Relaxed surfaces of Re3FSe4 (C2/m)

Miller indices refer to the conventional cell with roughly a = 10.9 Å, b = 11.1 Å, c = 6.6 Å, beta = 113.1°. A slab's termination, or an adsorbate's site, needn't be the most stable one. Unless it was free, the lattice is the bulk crystal's, which may come from another functional.

A (110) slab (8 F, 24 Re and 32 Se atoms), relaxed in r2SCAN+rVV10:
64
Lattice="7.7694 0 0 -3.6412 12.6943 0 0 0 29.3803" pbc="T T F"
F 4.082 11.634 7.342
Se -0.07 7.59 8.748
Se 5.958 1.211 8.769
Se 1.752 1.259 8.753
Se 4.173 7.552 8.753
Re 5.945 5.871 9.246
Re 4.101 12.191 9.178
Se 0.059 4.254 9.581
Se -1.738 10.588 9.625
Se 4.198 4.143 9.739
Se 2.335 10.47 9.794
Re -0.026 1.768 10.466
Re -1.831 8.138 10.472
Re 1.839 0.037 10.962
F 3.891 0.012 10.957
F 2.078 6.35 10.97
Re 4.126 6.339 10.973
Re 0.033 6.379 10.971
Re 2.301 12.681 10.974
Re 5.989 4.584 11.474
Re 4.164 10.948 11.469
Se 1.798 2.245 12.156
Se -0.017 8.581 12.175
Se 5.887 2.126 12.336
Se 4.071 8.464 12.33
Re 0.037 0.521 12.731
Re -1.783 6.865 12.734
Se 4.212 5.118 13.185
Se 0 5.152 13.177
Se -1.819 11.507 13.176
Se 2.393 11.468 13.196
F 0.073 1.145 14.691
F -1.76 7.469 14.69
Se 1.87 3.496 16.195
Se 6.082 3.462 16.203
Se 0.048 9.84 16.184
Se 4.26 9.801 16.204
Re 0.096 1.749 16.647
Re -1.724 8.093 16.649
Se 2.011 0.15 17.05
Se 0.195 6.488 17.044
Se 6.1 0.033 17.205
Se 4.285 6.369 17.224
Re 0.093 4.03 17.906
Re -1.723 10.361 17.911
Re 6.05 2.235 18.41
Re 1.957 2.275 18.407
F 4.005 2.264 18.41
Re 0.141 8.627 18.406
F 2.191 8.602 18.423
Re 4.243 8.577 18.418
Re 0.144 0.475 18.909
Re -1.661 6.846 18.915
Se 1.884 4.471 19.641
Se 0.107 10.838 19.586
Se 6.024 4.36 19.799
Se 4.18 10.72 19.756
Re 0.138 2.743 20.135
Re -1.66 9.117 20.202
Se 6.152 1.024 20.632
Se 1.909 1.061 20.627
Se 0.124 7.403 20.611
Se 4.33 7.355 20.627
F -1.641 9.674 22.039

A (110) slab (4 F, 12 Re and 16 Se atoms), relaxed in r2SCAN+rVV10 with the first 10 atoms held:
32
Lattice="6.6031 0 0 2.1421 7.4683 0 0 0 27.8939" pbc="T T F"
Re 3.843 7.01 11.482
Se 4.952 2.338 12.16
Se 6.193 6.237 12.338
Re 6.118 0.171 12.736
Se 1.651 1.414 13.182
Se 2.846 5.454 13.204
F 5.532 0.377 14.69
Se 3.757 2.767 16.177
Se 4.952 6.807 16.198
Re 4.946 0.582 16.644
F 3.122 7.102 7.346
Se 5.893 2.021 8.759
Se 7.072 6.051 8.788
Re 2.624 7.288 9.184
Se 2.555 1.216 9.615
Se 3.803 5.128 9.801
Re 4.904 0.46 10.471
Re 7.088 1.766 10.963
F 1.081 3.73 10.957
Re 1.657 5.702 10.981
Se 7.014 1.979 17.039
Se 8.258 5.889 17.222
Re 2.752 1.213 17.889
Re 4.946 2.528 18.396
F 5.529 4.489 18.407
Re 6.119 6.448 18.409
Re 6.175 0.299 18.915
Se 2.812 3.066 19.618
Se 4.062 6.999 19.792
Re 3.986 0.911 20.133
Se 6.085 2.161 20.631
Se 7.304 6.221 20.643

A (001) slab (4 F, 12 Re and 16 Se atoms), relaxed in r2SCAN+rVV10:
32
Lattice="7.7694 0 0 -0.1335 7.7683 0 0 0 24.2564" pbc="T T F"
Se 5.967 1.741 7.271
Se 1.742 1.772 7.297
Se 1.638 5.996 7.271
Se 5.865 5.966 7.258
Re 7.619 7.751 7.304
Re 7.726 1.806 9.096
F 7.698 3.857 9.083
Re 7.642 5.897 9.073
Re 5.765 7.742 9.073
Re 1.673 7.756 9.096
F 3.724 7.763 9.083
Se 5.732 5.831 10.726
Se 5.94 1.748 10.868
Se 1.726 1.756 10.892
Se 1.646 5.97 10.868
Re 7.59 7.722 10.92
Re 5.861 5.962 13.337
Se 4.089 4.16 13.364
Se 7.644 4.168 13.388
Se 4.036 7.715 13.388
Se 0.084 0.085 13.53
Re 5.943 0.019 15.184
F 5.887 2.059 15.174
Re 5.858 4.11 15.16
Re -0.083 5.942 15.184
F 1.958 5.922 15.174
Re 4.008 5.928 15.16
Se 4.074 4.144 16.96
Se 7.618 4.175 16.985
Re 5.832 5.933 16.952
Se 4.043 7.689 16.985
Se 7.586 7.718 16.998

A (100) slab (6 F, 18 Re and 24 Se atoms), relaxed in r2SCAN+rVV10:
48
Lattice="6.6031 0 0 0 11.0816 0 0 0 30.5427" pbc="T T F"
Se 5.861 0.025 7.246
F 0.95 8.362 7.797
Se 2.518 0.004 8.398
Re 0.446 9.734 9.032
Re 0.453 1.26 9.06
Se 4.972 2.543 9.535
Re 4.865 0.013 9.565
Se 4.894 8.57 9.576
Se 1.643 2.519 10.876
Se 1.612 8.543 10.945
Re 1.684 11.065 10.92
Re 6.107 1.317 11.434
Re 6.09 9.779 11.437
Se 4.033 0.008 12.083
Se 3.753 5.536 12.271
F 5.538 2.771 12.75
F 5.513 8.307 12.762
Se 0.69 0.004 13.241
Se 0.408 5.539 13.435
Re 4.945 4.23 14.079
Re 4.944 6.846 14.078
Se 2.811 3.007 14.583
Re 2.759 5.537 14.59
Se 2.808 8.066 14.585
Se 6.111 3.007 15.959
Re 6.163 5.537 15.952
Se 6.114 8.066 15.958
Re 3.977 4.23 16.464
Re 3.978 6.846 16.465
Se 1.91 5.539 17.108
Se 1.628 0.004 17.302
F 3.384 2.771 17.792
F 3.409 8.307 17.781
Se 5.169 5.536 18.272
Se 4.889 0.008 18.46
Re 2.815 1.317 19.109
Re 2.832 9.779 19.106
Se 0.707 8.543 19.598
Re 0.635 11.065 19.623
Se 0.675 2.519 19.666
Re 4.056 0.013 20.977
Se 3.95 2.543 21.008
Se 4.028 8.57 20.966
Re 1.865 1.26 21.482
Re 1.873 9.734 21.511
Se 6.404 0.004 22.144
F 1.369 8.362 22.746
Se 3.061 0.025 23.296

A (111) slab (6 F, 18 Re and 24 Se atoms), relaxed in r2SCAN+rVV10 with the first 17 atoms held:
48
Lattice="7.7694 0 0 -1.687 11.3758 0 0 0 27.7955" pbc="T T F"
F 6.016 8.091 11.825
Se 4.268 10.841 12.205
Se 0.055 10.853 12.244
Re 5.977 3.804 12.363
Re 5.98 6.345 12.899
Se 4.156 2.343 13.337
Se 0.067 2.316 13.549
Re 0.014 4.818 13.918
F 2.064 4.806 13.898
Re 4.114 4.795 13.878
Se 4.062 7.296 14.246
Se -0.028 7.27 14.458
Re 5.918 3.267 14.896
Re 5.92 5.809 15.432
Se 2.386 10.135 15.551
Se 5.943 10.148 15.591
F 5.882 1.521 15.971
Se 1.801 0.495 7.284
Se 6.016 0.51 7.251
F 0.069 3.191 7.695
Re 6.089 10.424 8.248
Re 0.032 1.579 8.725
Se 0.078 8.908 9.209
Se 4.301 8.919 9.161
Re 5.919 -0.001 9.731
Re 1.825 0.002 9.767
F 2.192 11.374 9.751
Se 5.882 2.502 10.113
Se 1.805 2.46 10.315
Re 6.059 9.844 10.736
Re -0.03 1.01 11.274
Se 4.21 5.328 11.412
Se -0.011 5.338 11.451
Se -0.077 4.285 16.395
Se 4.131 4.268 16.353
Re 4.163 8.607 16.49
Re 4.154 11.158 17.033
Se 2.367 7.148 17.521
Se 6.007 7.121 17.713
F 0.258 9.635 18.025
Re 2.301 9.621 18.019
Re 5.99 9.629 18.05
Se 4.049 0.717 18.567
Se 7.599 0.714 18.609
Re 4.121 8.112 19.02
Re 4.126 10.602 19.532
Se 2.356 9.1 20.507
Se 5.871 9.104 20.539
